Computed properties of TaTi3P2 (I4mm)

TaTi3P2 was built from HfTi3P2 (I4mm; itself a constructed crystal) by replacing Hf by Ta.

Method
Our DFT code relaxed the cell in r2SCAN, with our DFT code's soft PAW datasets, plane waves to 500 eV, Gaussian smearing of 0.1 eV. A copy was also relaxed with the hybrid HSE06 (our DFT code) and PBEsol (our DFT code).

Computing times, on virtual CPUs of a shared Intel Xeon server
Method | k-points | One run
r2SCAN (our DFT code) | 10×10×10 | 95 s on 1 CPU
r2SCAN (VASP) | 10×10×10 | not given
PBEsol (our DFT code) | 10×10×10 | 65 s on 1 CPU
MS-PBEl (VASP) | 10×10×10 | not given
r2SCAN+SOC (our DFT code) | 10×10×10 | 2.2 min on 2 CPUs
HSE06 (our DFT code) | 8×8×8 | 2 min on 4 CPUs
RPA@r2SCAN (VASP) | n/a | not given
One run is the wall time to compute the 6-atom cell from scratch, at fixed geometry with those k-points, plus any analysis of its bands, orbitals and charges, which differs between methods. The RPA's time for a cell covers about twenty starts of its program, on the primitive cell and several k-meshes, which count as one run.

The formation energy's elemental references include orthorhombic P. HSE06 tends to make a metal's bands too wide and its moments too large, so a GGA is often nearer to measurement. The density of states is a broadened average over interpolated bands, and can be 20% or more from the value at the Fermi level itself. A review of the runs doubts the density of states, as the average over energy may be far from the value at the Fermi level itself, and can even change the other way.

Structure
data_TaTi3P2
_symmetry_space_group_name_H-M 'I4mm'
_symmetry_Int_Tables_number 107
_cell_length_a 3.595
_cell_length_b 3.595
_cell_length_c 13.693
_cell_angle_alpha 90
_cell_angle_beta 90
_cell_angle_gamma 90
loop_
_atom_site_label
_atom_site_fract_x
_atom_site_fract_y
_atom_site_fract_z
P1 0 0 0.4542
P2 0 0 0.1819
Ti1 0 0 0.6387
Ti2 0 0.5 0.3181
Ta1 0 0 0.9966

Stability
At 0 K, PBEsol finds no imaginary vibration at the zone centre. The RPA's numerical error is about 5 meV per atom in a crystal with a clear gap and 15 in one without, or at times three times that, so it doesn't resolve smaller differences. In RPA@r2SCAN (VASP), at the r2SCAN geometry, this crystal's formation energy from the elements is −0.940 eV/atom.

Properties
Property | r2SCAN | HSE06 | PBEsol
Formation energy (eV/atom) | −1.024 | −1.065 | −1.033
Volume per atom (Å³) | 14.75 | 14.61 | 14.41
Bulk modulus (GPa) | 181 | 190 | 186
Density of states at E_F (states/eV per atom) | 0.53 | 0.38 | 0.60
Shear modulus (GPa) | 97 | 104 | 96
Debye temperature from elasticity (K) | 494 | 511 | 491

It has no band gap in r2SCAN, and the states at the Fermi level are mainly Ti d. It has none in HSE06 either.